Relaxed surfaces of N21Ti24Ge5 (P-3m1)

Miller indices refer to the conventional cell with roughly a = 3.0 Å, c = 68.7 Å. A slab's termination, or an adsorbate's site, needn't be the most stable one. Unless it was free, the lattice is the bulk crystal's, which may come from another functional.

A (0001) slab (5 Ge, 21 N and 24 Ti atoms), relaxed in r2SCAN with the first 45 atoms held:
50
Lattice="2.9955 0 0 -1.4977 2.5942 0 0 0 80.8378" pbc="T T F"
Ti 1.498 0.865 12.124
N 0 1.729 13.266
Ti 0 0 14.483
N 1.498 0.865 15.719
Ti 0 1.729 16.97
N 0 0 18.164
Ti 1.498 0.865 19.362
N 0 1.729 20.611
Ti 0 0 21.851
N 1.498 0.865 23.054
Ti 0 1.729 24.202
Ge 0 0 26.295
Ti 0 1.729 28.386
N 1.498 0.865 29.533
Ti 0 0 30.742
N 0 1.729 31.979
Ti 1.498 0.865 33.22
N 0 0 34.425
Ti 0 1.729 35.631
N 1.498 0.865 36.864
Ti 0 0 38.097
N 0 1.729 39.306
Ti 1.498 0.865 40.515
N 0 0 41.747
Ti 0 1.729 42.979
N 1.498 0.865 44.189
Ti 0 0 45.397
N 0 1.729 46.63
Ti 1.498 0.865 47.863
N 0 0 49.069
Ti 0 1.729 50.274
N 1.498 0.865 51.516
Ti 0 0 52.753
N 0 1.729 53.962
Ti 1.498 0.865 55.109
Ge 0 0 57.199
Ti 1.498 0.865 59.293
N 0 1.729 60.44
Ti 0 0 61.643
N 1.498 0.865 62.883
Ti 0 1.729 64.132
N 0 0 65.331
Ti 1.498 0.865 66.524
N 0 1.729 67.775
Ti 0 0 69.011
Ge 0 0 7.533
Ge 0 0 10.049
N 1.498 0.865 70.232
Ti 0 1.729 71.358
Ge 0 0 73.621

A (10-10) slab (20 Ge, 84 N and 96 Ti atoms), relaxed in r2SCAN:
200
Lattice="2.9955 0 0 0 68.7943 0 0 0 27.6709" pbc="T T F"
Ge 0 53.191 7.683
Ti 0 48.777 7.915
Ti 0 57.604 7.898
N 1.498 47.594 8.548
N 1.498 58.79 8.525
N 1.498 40.076 8.575
Ti 1.498 51.165 8.57
Ti 1.498 55.222 8.563
Ti 1.498 43.906 8.698
Ti 1.498 62.49 8.674
N 0 2.461 9.229
Ti 0 39.108 9.183
N 0 63.702 9.235
N 0 42.736 9.298
Ti 0 46.421 9.425
Ti 0 59.959 9.399
Ti 0 67.4 9.354
N 0 50.037 9.476
N 0 56.35 9.466
Ge 1.498 32.027 9.793
Ge 1.498 36.932 9.791
Ti 1.498 3.431 9.899
N 1.498 7.463 9.918
N 1.498 23.704 9.883
Ti 1.498 27.568 9.932
N 1.498 68.59 9.931
Ti 1.498 41.413 10.025
Ti 1.498 64.868 10.11
N 1.498 45.112 10.239
N 1.498 61.277 10.208
Ge 1.498 53.196 10.273
Ti 1.498 57.568 10.347
Ge 1.498 34.488 10.44
Ti 1.498 48.822 10.361
Ti 0 1.103 10.634
Ti 0 8.447 10.614
N 0 12.445 10.607
N 0 18.719 10.6
Ti 0 22.722 10.572
N 0 26.39 10.554
N 0 4.829 10.675
Ti 0 29.995 10.653
N 0 40.165 10.931
N 0 66.217 10.898
Ti 0 43.899 11.141
Ti 0 62.509 11.095
Ti 1.498 6.09 11.249
Ti 1.498 13.39 11.235
Ti 1.498 17.774 11.232
N 0 47.532 11.179
Ti 0 51.113 11.238
Ti 0 55.282 11.226
N 0 58.87 11.16
Ti 1.498 25.062 11.255
N 1.498 9.801 11.391
N 1.498 21.362 11.366
N 1.498 28.787 11.501
N 1.498 2.384 11.578
Ti 1.498 38.994 11.803
Ti 1.498 67.465 11.795
N 1.498 42.607 11.896
N 1.498 63.804 11.876
Ti 0 11.075 12.023
Ge 0 15.583 11.985
Ti 0 20.099 12.003
Ti 1.498 46.251 11.991
Ti 1.498 60.151 11.953
N 1.498 49.987 12.11
N 1.498 56.411 12.101
N 0 23.815 12.227
N 0 7.34 12.262
Ti 0 27.53 12.377
Ge 0 31.879 12.45
Ti 0 3.673 12.461
N 0 68.751 12.536
Ge 0 34.437 12.621
Ge 0 36.968 12.611
Ti 0 41.36 12.712
Ti 0 65.094 12.656
N 0 61.352 12.823
N 0 45.048 12.86
N 1.498 12.326 12.969
N 1.498 18.847 12.961
Ti 0 48.752 12.959
Ge 0 53.204 12.972
Ti 0 57.667 12.95
Ti 1.498 22.553 13.121
N 1.498 4.916 13.203
Ti 1.498 8.635 13.154
N 1.498 26.25 13.165
Ti 1.498 1.214 13.337
Ti 1.498 29.803 13.289
N 1.498 40.124 13.522
N 1.498 66.312 13.518
Ti 1.498 43.813 13.692
Ti 1.498 62.631 13.66
Ti 0 17.649 13.848
N 1.498 47.501 13.781
Ti 1.498 51.145 13.822
Ti 1.498 55.269 13.815
N 1.498 58.907 13.754
N 0 9.887 13.917
Ti 0 13.526 13.856
N 0 21.294 13.89
Ti 0 6.164 14.011
Ti 0 24.981 13.979
N 0 28.67 14.149
N 0 2.482 14.153
Ti 0 67.58 14.334
Ti 0 38.992 14.381
N 0 42.544 14.506
Ti 0 60.159 14.517
N 0 63.878 14.468
Ti 0 46.242 14.55
Ti 1.498 11.128 14.72
Ge 1.498 15.59 14.699
Ti 1.498 20.043 14.712
N 0 49.947 14.71
N 0 56.468 14.702
N 1.498 7.442 14.848
N 1.498 23.746 14.811
Ti 1.498 3.7 15.015
Ti 1.498 27.435 14.959
Ge 1.498 34.357 15.049
N 1.498 0.043 15.135
Ge 1.498 31.826 15.06
Ge 1.498 36.916 15.221
Ti 1.498 65.121 15.21
Ti 1.498 41.264 15.294
N 1.498 44.979 15.444
N 1.498 61.454 15.409
N 0 12.384 15.57
N 0 18.808 15.561
Ti 1.498 57.719 15.648
Ti 0 8.644 15.717
Ti 0 22.544 15.68
Ti 1.498 48.695 15.668
Ge 1.498 53.211 15.686
N 0 4.99 15.795
N 0 26.187 15.775
Ti 0 1.329 15.876
Ti 0 29.8 15.868
N 0 66.411 16.093
N 0 40.008 16.17
N 0 47.433 16.305
N 0 58.993 16.28
Ti 1.498 13.512 16.445
Ti 1.498 17.681 16.433
Ti 0 43.733 16.416
Ti 0 51.02 16.438
Ti 0 55.404 16.436
Ti 0 62.704 16.422
N 1.498 9.924 16.511
N 1.498 21.262 16.491
Ti 1.498 24.896 16.53
Ti 1.498 6.285 16.576
N 1.498 28.629 16.74
N 1.498 2.578 16.773
Ti 1.498 38.799 17.017
N 1.498 63.965 16.995
Ti 1.498 67.691 17.037
N 1.498 42.404 17.117
Ti 1.498 46.072 17.099
N 1.498 50.076 17.07
N 1.498 56.35 17.064
Ti 1.498 60.347 17.057
Ge 0 34.307 17.231
Ti 0 11.227 17.324
Ti 0 19.972 17.31
Ge 0 15.598 17.398
N 0 23.683 17.432
N 0 7.517 17.462
Ti 0 3.927 17.561
Ti 0 27.382 17.645
N 0 0.205 17.74
Ti 0 41.226 17.739
N 0 45.091 17.788
N 0 61.331 17.753
Ti 0 65.364 17.772
Ge 0 31.862 17.88
Ge 0 36.767 17.878
N 1.498 12.444 18.205
N 1.498 18.757 18.195
Ti 1.498 22.373 18.246
Ti 1.498 1.395 18.317
Ti 1.498 8.835 18.272
N 1.498 5.092 18.436
N 1.498 26.058 18.373
N 1.498 66.333 18.441
Ti 1.498 29.687 18.488
Ti 0 6.304 18.997
Ti 0 24.889 18.973
N 0 10.005 19.145
Ti 0 13.572 19.108
Ti 0 17.629 19.101
N 0 21.201 19.123
N 0 28.719 19.096
Ti 1.498 11.191 19.773
Ti 1.498 20.018 19.756
Ge 1.498 15.603 19.988

A (01-11) slab (20 Ge, 84 N and 96 Ti atoms), relaxed in r2SCAN with the first 94 atoms held:
200
Lattice="2.9955 0 0 -1.4977 68.8432 0 0 0 28.0415" pbc="T T F"
Ti 1.498 60.387 11.577
Ti 1.498 11.095 11.705
N 1.498 56.703 11.716
N 1.498 7.415 11.844
Ti 0 29.733 11.868
Ti 1.498 3.745 11.982
N 0 26.14 12.003
N 1.498 50.228 11.96
N 1.498 0.098 12.12
Ti 0 22.5 12.141
Ti 1.498 46.539 12.099
N 1.498 42.899 12.237
N 0 18.81 12.28
Ti 0 65.294 12.257
Ti 1.498 39.306 12.372
N 0 61.624 12.396
N 0 12.336 12.524
Ti 0 57.943 12.535
Ti 0 8.651 12.663
Ge 0 53.5 12.702
N 0 5.01 12.8
N 1.498 28.624 12.775
Ti 0 1.361 12.938
Ti 1.498 24.922 12.915
Ti 0 49.059 12.87
N 0 45.374 13.009
N 1.498 21.284 13.052
Ti 0 41.696 13.147
N 1.498 66.534 13.076
Ti 1.498 17.696 13.187
Ti 1.498 62.862 13.215
Ti 1.498 13.515 13.345
Ge 0 37.223 13.316
Ge 0 34.568 13.416
N 1.498 59.212 13.352
N 1.498 9.925 13.48
Ge 0 31.914 13.516
Ti 1.498 55.622 13.488
Ti 1.498 6.275 13.618
Ti 1.498 51.441 13.645
Ti 0 27.44 13.685
N 1.498 2.603 13.756
N 0 23.762 13.824
N 1.498 47.852 13.781
Ti 1.498 44.214 13.918
Ti 0 67.775 13.895
Ti 0 20.078 13.963
N 0 64.127 14.032
Ge 0 15.636 14.13
N 1.498 40.513 14.057
Ti 0 60.485 14.169
Ti 0 11.193 14.298
N 0 56.8 14.308
N 0 7.513 14.436
Ti 1.498 29.83 14.46
Ti 0 3.843 14.575
N 1.498 26.238 14.596
N 0 50.326 14.553
N 0 0.196 14.712
Ti 1.498 22.597 14.733
Ti 0 46.637 14.692
N 0 42.997 14.829
Ti 1.498 65.392 14.85
N 1.498 18.908 14.872
Ti 0 39.404 14.964
N 1.498 61.722 14.988
N 1.498 12.434 15.116
Ti 1.498 58.041 15.127
Ti 1.498 8.749 15.255
Ge 1.498 53.598 15.295
N 1.498 5.108 15.392
N 0 28.722 15.367
Ti 1.498 1.459 15.53
Ti 0 25.02 15.507
Ti 1.498 49.157 15.462
N 0 21.382 15.644
N 1.498 45.472 15.601
Ti 1.498 41.794 15.74
N 0 66.631 15.668
Ti 0 17.794 15.779
Ti 0 62.96 15.807
Ti 0 13.613 15.937
Ge 1.498 37.321 15.908
N 0 59.31 15.944
Ge 1.498 34.666 16.008
N 0 10.022 16.072
Ge 1.498 32.011 16.109
Ti 0 55.719 16.08
Ti 0 6.372 16.21
Ti 0 51.538 16.238
N 0 2.701 16.348
Ti 1.498 27.538 16.277
N 1.498 23.86 16.416
N 0 47.95 16.373
Ge 0 53.296 7.446
Ti 0 57.782 7.516
Ti 0 48.822 7.858
N 1.498 58.989 8.123
Ti 1.498 55.392 8.233
Ti 1.498 62.702 8.241
Ti 1.498 51.267 8.387
N 1.498 47.668 8.552
N 1.498 2.571 8.778
N 0 63.915 8.8
Ti 1.498 43.97 8.946
Ti 0 67.595 8.916
Ti 0 60.175 8.982
N 1.498 40.109 9.105
N 0 56.551 9.102
N 0 50.174 9.342
Ti 0 3.547 9.443
N 0 7.529 9.481
Ti 0 46.539 9.499
N 1.498 68.77 9.496
N 0 42.841 9.621
Ti 1.498 65.084 9.677
Ti 0 39.201 9.79
N 1.498 61.495 9.79
N 1.498 18.543 9.91
Ge 1.498 53.393 9.994
Ti 1.498 57.801 9.952
Ti 1.498 1.242 10.209
N 1.498 4.915 10.245
Ti 1.498 8.522 10.165
N 1.498 12.401 10.153
Ti 1.498 48.995 10.282
Ti 1.498 41.574 10.445
N 1.498 45.285 10.402
N 0 66.42 10.474
Ti 0 17.673 10.588
Ti 0 13.348 10.732
N 0 21.173 10.686
Ge 1.498 37.06 10.721
Ti 0 62.739 10.656
Ti 0 6.179 10.84
N 0 59.113 10.752
Ti 0 55.525 10.891
N 0 9.833 10.979
Ge 1.498 31.812 10.99
N 0 2.496 11.136
Ti 1.498 20.14 11.137
Ti 0 51.335 11.052
Ge 1.498 34.448 11.239
N 0 47.75 11.177
Ti 1.498 27.245 11.289
N 0 40.402 11.443
Ti 0 44.127 11.374
N 1.498 64.027 11.443
Ti 1.498 67.667 11.359
Ge 1.498 15.537 11.483
N 1.498 23.605 11.582
N 1.498 64.226 16.522
Ti 1.498 20.161 16.572
Ti 1.498 67.874 16.63
N 0 40.566 16.67
Ti 0 44.31 16.678
N 1.498 56.672 16.655
Ti 1.498 60.664 16.7
Ge 1.498 15.744 16.836
Ti 1.498 11.335 16.876
N 1.498 50.63 16.884
Ti 0 29.954 16.995
N 1.498 7.632 17.05
Ti 1.498 4.029 17.156
N 0 26.372 17.198
Ti 1.498 46.692 17.207
N 0 61.676 17.311
N 1.498 0.344 17.354
Ti 0 22.667 17.351
Ti 0 65.546 17.356
N 0 18.975 17.515
N 1.498 43.018 17.469
Ti 1.498 39.402 17.581
N 0 12.582 17.727
Ti 0 8.953 17.846
Ti 0 1.524 17.934
N 0 5.201 18.047
N 1.498 28.86 17.96
N 0 45.718 17.957
N 1.498 66.53 18.032
Ti 1.498 25.133 18.063
Ge 0 34.769 18.168
Ti 0 41.881 18.164
N 1.498 21.462 18.267
Ti 1.498 17.854 18.422
Ge 0 37.368 18.479
Ti 1.498 6.415 18.6
Ti 1.498 13.742 18.599
N 1.498 10.145 18.704
Ge 0 32.196 18.684
N 0 23.962 19.021
Ti 0 27.691 18.966
Ti 0 20.333 19.054
Ti 0 11.351 19.312
Ge 0 15.835 19.39
Ti 1.498 30.07 19.598
Ti 1.498 22.826 19.834
N 1.498 26.433 19.802
N 0 29.167 20.287
Ti 0 25.305 20.492

A (01-17) slab (25 Ge, 105 N and 120 Ti atoms), relaxed in r2SCAN with the first 92 atoms held:
250
Lattice="2.9955 0 0 -1.4977 71.1507 0 0 0 27.1549" pbc="T T F"
Ti 1.498 7.017 11.31
Ti 0 23.851 11.338
N 1.498 13.355 11.425
Ti 1.498 53.745 11.496
Ti 1.498 60.51 11.499
Ti 1.498 26.384 11.563
N 1.498 66.871 11.609
Ti 0 2.074 11.72
N 0 8.404 11.838
Ti 0 29.009 11.765
Ge 1.498 39.137 11.775
N 0 42.509 11.779
Ti 0 14.685 11.969
Ti 1.498 31.511 11.999
N 1.498 45.102 11.989
N 0 61.926 12.019
Ti 0 68.284 12.13
N 1.498 3.464 12.247
N 0 47.686 12.201
Ge 1.498 16.927 12.271
N 0 20.281 12.28
Ti 1.498 9.79 12.367
N 1.498 50.273 12.412
N 1.498 22.864 12.493
Ge 1.498 36.568 12.453
Ti 1.498 63.347 12.539
N 0 52.856 12.625
Ge 1.498 56.21 12.634
N 0 25.451 12.704
N 1.498 69.673 12.658
Ti 0 4.853 12.775
N 0 11.211 12.886
N 1.498 28.035 12.916
Ti 1.498 41.626 12.906
Ti 0 58.452 12.936
N 0 30.628 13.126
Ge 1.498 34 13.131
Ti 0 44.127 13.14
N 0 64.733 13.067
Ti 0 71.063 13.185
N 1.498 6.266 13.297
Ti 1.498 46.753 13.342
Ti 1.498 12.627 13.406
Ti 1.498 19.392 13.409
N 1.498 59.782 13.48
Ti 0 21.886 13.645
Ti 0 49.286 13.567
Ti 1.498 66.12 13.596
N 0 1.324 13.707
Ti 0 7.679 13.818
Ti 1.498 24.513 13.846
Ti 1.498 51.913 13.768
N 0 14.017 13.934
Ti 0 54.407 14.004
Ti 0 61.172 14.007
Ti 0 27.046 14.072
N 0 67.533 14.117
Ti 1.498 2.736 14.228
N 1.498 9.066 14.346
Ti 1.498 29.672 14.273
Ge 0 39.799 14.283
N 1.498 43.171 14.287
Ti 1.498 15.347 14.477
Ti 0 32.173 14.507
N 0 45.764 14.497
N 1.498 62.588 14.528
Ti 1.498 68.946 14.638
N 1.498 48.348 14.709
N 0 4.126 14.756
Ge 0 17.589 14.78
N 1.498 20.943 14.788
Ti 0 10.452 14.875
N 0 50.935 14.921
N 0 23.526 15.001
Ge 0 37.231 14.961
Ti 0 64.009 15.047
N 1.498 53.518 15.133
Ge 0 56.873 15.142
N 1.498 26.113 15.212
N 0 70.335 15.166
Ti 1.498 5.515 15.284
N 1.498 11.873 15.394
N 0 28.697 15.425
Ti 0 42.288 15.415
Ti 1.498 59.114 15.445
N 1.498 31.29 15.635
Ge 0 34.662 15.639
Ti 1.498 44.79 15.649
N 1.498 65.395 15.576
Ti 0 0.575 15.693
N 0 6.928 15.805
Ti 0 47.415 15.85
Ti 1.498 8.627 7.553
N 1.498 48.86 7.596
Ge 1.498 54.957 7.592
N 1.498 21.439 7.706
Ti 1.498 62.132 7.732
N 0 9.93 7.833
Ge 1.498 35.302 7.836
N 0 51.541 7.773
N 1.498 68.572 7.832
N 0 24.095 7.895
Ti 0 3.635 7.971
Ti 1.498 40.266 8.014
N 0 63.421 8.009
N 1.498 26.701 8.114
Ti 0 57.154 8.063
N 1.498 4.938 8.233
Ti 0 42.778 8.25
N 0 29.342 8.346
Ti 0 69.691 8.29
Ge 1.498 32.843 8.432
N 1.498 58.462 8.4
Ti 1.498 11.255 8.533
Ti 1.498 45.396 8.461
Ti 0 48.102 8.461
Ti 1.498 50.577 8.494
Ti 1.498 18.056 8.561
Ti 0 20.692 8.563
Ti 1.498 23.184 8.595
N 0 0.06 8.691
Ti 1.498 64.758 8.718
Ti 0 6.288 8.841
Ti 0 25.761 8.815
N 0 12.693 8.877
Ti 0 53.034 8.872
Ti 0 59.789 8.992
Ti 1.498 28.322 9.053
N 0 66.165 9.098
Ti 1.498 1.319 9.239
Ge 0 38.446 9.194
N 1.498 7.748 9.319
N 1.498 41.829 9.281
Ti 0 30.808 9.432
Ti 1.498 67.541 9.446
Ti 1.498 13.931 9.457
Ge 0 16.162 9.537
N 0 44.447 9.462
N 1.498 61.263 9.501
N 0 2.8 9.741
N 1.498 46.978 9.695
N 1.498 19.545 9.796
Ti 0 9.123 9.884
N 0 49.585 9.897
N 0 22.166 10.013
Ge 0 35.969 10.05
N 1.498 52.199 10.056
Ge 0 55.519 10.078
Ti 0 62.659 10.07
N 0 68.991 10.134
N 1.498 24.762 10.236
Ti 1.498 4.207 10.31
N 1.498 10.555 10.402
Ti 0 40.938 10.438
N 0 27.379 10.451
Ti 1.498 57.78 10.484
N 1.498 29.991 10.626
Ti 1.498 43.478 10.616
N 1.498 64.075 10.58
Ge 0 33.391 10.687
Ti 1.498 70.431 10.736
N 0 5.621 10.796
Ti 0 46.068 10.842
Ti 0 11.975 10.939
Ti 0 18.682 10.965
Ti 1.498 48.609 11.048
N 0 59.124 10.959
Ti 1.498 21.187 11.131
Ti 0 65.474 11.141
N 1.498 0.678 11.199
Ti 0 51.264 11.224
Ti 0 13.282 15.868
Ti 0 20.06 15.908
N 0 60.428 16.003
Ti 0 66.773 16.037
Ti 1.498 49.991 16.063
N 1.498 1.962 16.217
Ti 1.498 22.564 16.188
Ti 1.498 8.313 16.265
Ti 0 52.587 16.272
N 1.498 14.672 16.422
Ti 0 25.165 16.352
Ti 1.498 55.113 16.488
Ti 1.498 61.809 16.469
Ti 1.498 27.728 16.603
N 1.498 68.178 16.597
Ti 0 3.358 16.675
Ti 0 30.335 16.799
N 0 43.833 16.788
N 0 9.761 16.872
Ti 0 16.028 16.927
Ge 1.498 40.407 16.949
Ti 1.498 32.888 16.975
Ge 1.498 37.793 17.05
N 1.498 46.446 16.978
N 0 63.258 17.043
Ti 0 69.598 17.106
N 0 49.048 17.199
N 1.498 4.788 17.277
Ge 1.498 18.287 17.345
N 0 21.59 17.357
N 1.498 51.645 17.408
N 1.498 24.23 17.527
Ti 1.498 11.205 17.555
N 0 54.192 17.627
N 0 26.779 17.745
Ti 1.498 64.725 17.722
N 1.498 70.983 17.678
N 0 12.592 17.903
Ge 1.498 57.605 17.881
Ti 0 59.823 17.946
Ti 0 6.225 17.954
N 1.498 29.371 17.955
Ti 1.498 43.042 17.981
N 0 31.996 18.142
N 0 66.088 18.086
Ti 1.498 1.306 18.176
N 1.498 7.573 18.272
Ti 1.498 14.002 18.302
Ge 1.498 35.496 18.332
Ti 0 45.501 18.365
N 1.498 61.039 18.5
Ti 1.498 67.489 18.46
Ti 1.498 20.745 18.562
Ti 1.498 48.045 18.617
Ti 0 50.527 18.641
N 0 2.573 18.719
Ti 0 9.071 18.715
Ti 1.498 25.816 18.74
Ti 1.498 53.237 18.651
Ti 0 23.118 18.761
Ti 0 55.701 18.93
Ti 0 62.579 18.9
N 0 15.325 19
Ti 0 28.429 18.984
Ti 1.498 4.085 19.127
Ge 0 40.932 19.072
N 1.498 44.5 19.079
N 1.498 10.188 19.174
Ti 1.498 31.042 19.169
N 0 68.823 19.167
Ti 1.498 16.622 19.33
Ti 0 33.632 19.327
N 0 47.126 19.325
N 1.498 63.69 19.349
Ti 1.498 70.115 19.439
N 1.498 49.779 19.503
N 0 5.202 19.576
N 1.498 22.306 19.63
Ge 0 18.826 19.83
